Relaxed crystal structures

HfTiRh2 (I4/mmm), relaxed in r2SCAN:
{"group": "I4/mmm", "cell": {"a": 4.327, "c": 6.831}, "sites": [["Hf", "2a", 0, 0, 0], ["Ti", "2b", 0, 0, 0.5], ["Rh", "4d", 0, 0.5, 0.25]]}

TiNbRh2 (I4/mmm), relaxed in r2SCAN:
{"group": "I4/mmm", "cell": {"a": 4.075, "c": 7.343}, "sites": [["Nb", "2a", 0, 0, 0], ["Ti", "2b", 0, 0, 0.5], ["Rh", "4d", 0, 0.5, 0.25]]}

Rh2TiSn (I4/mmm), relaxed in PBEsol:
{"group": "I4/mmm", "cell": {"a": 4.086, "c": 7.311}, "sites": [["Ti", "2a", 0, 0, 0], ["Sn", "2b", 0, 0, 0.5], ["Rh", "4d", 0, 0.5, 0.25]]}

Rh2TaIn (I4/mmm), relaxed in r2SCAN:
{"group": "I4/mmm", "cell": {"a": 4.162, "c": 7.373}, "sites": [["Ta", "2a", 0, 0, 0], ["In", "2b", 0, 0, 0.5], ["Rh", "4d", 0, 0.5, 0.25]]}

Rh2HfGe (I4/mmm), relaxed in r2SCAN:
{"group": "I4/mmm", "cell": {"a": 4.058, "c": 7.434}, "sites": [["Hf", "2a", 0, 0, 0], ["Ge", "2b", 0, 0, 0.5], ["Rh", "4d", 0, 0.5, 0.25]]}

Rh2ZrSn (I4/mmm), relaxed in r2SCAN:
{"group": "I4/mmm", "cell": {"a": 4.268, "c": 7.435}, "sites": [["Zr", "2a", 0, 0, 0], ["Sn", "2b", 0, 0, 0.5], ["Rh", "4d", 0, 0.5, 0.25]]}

Rh2HfSn (P63/mmc), relaxed in r2SCAN:
{"group": "P6_3/mmc", "cell": {"a": 4.358, "c": 8.61}, "sites": [["Sn", "2a", 0, 0, 0], ["Hf", "2c", "1/3", "2/3", 0.25], ["Rh", "4f", "1/3", "2/3", 0.5921]]}

Rh2HfSn (I4/mmm), relaxed in r2SCAN:
{"group": "I4/mmm", "cell": {"a": 4.693, "c": 6.1}, "sites": [["Rh", "4d", 0, 0.5, 0.25], ["Hf", "2a", 0, 0, 0], ["Sn", "2b", 0, 0, 0.5]]}
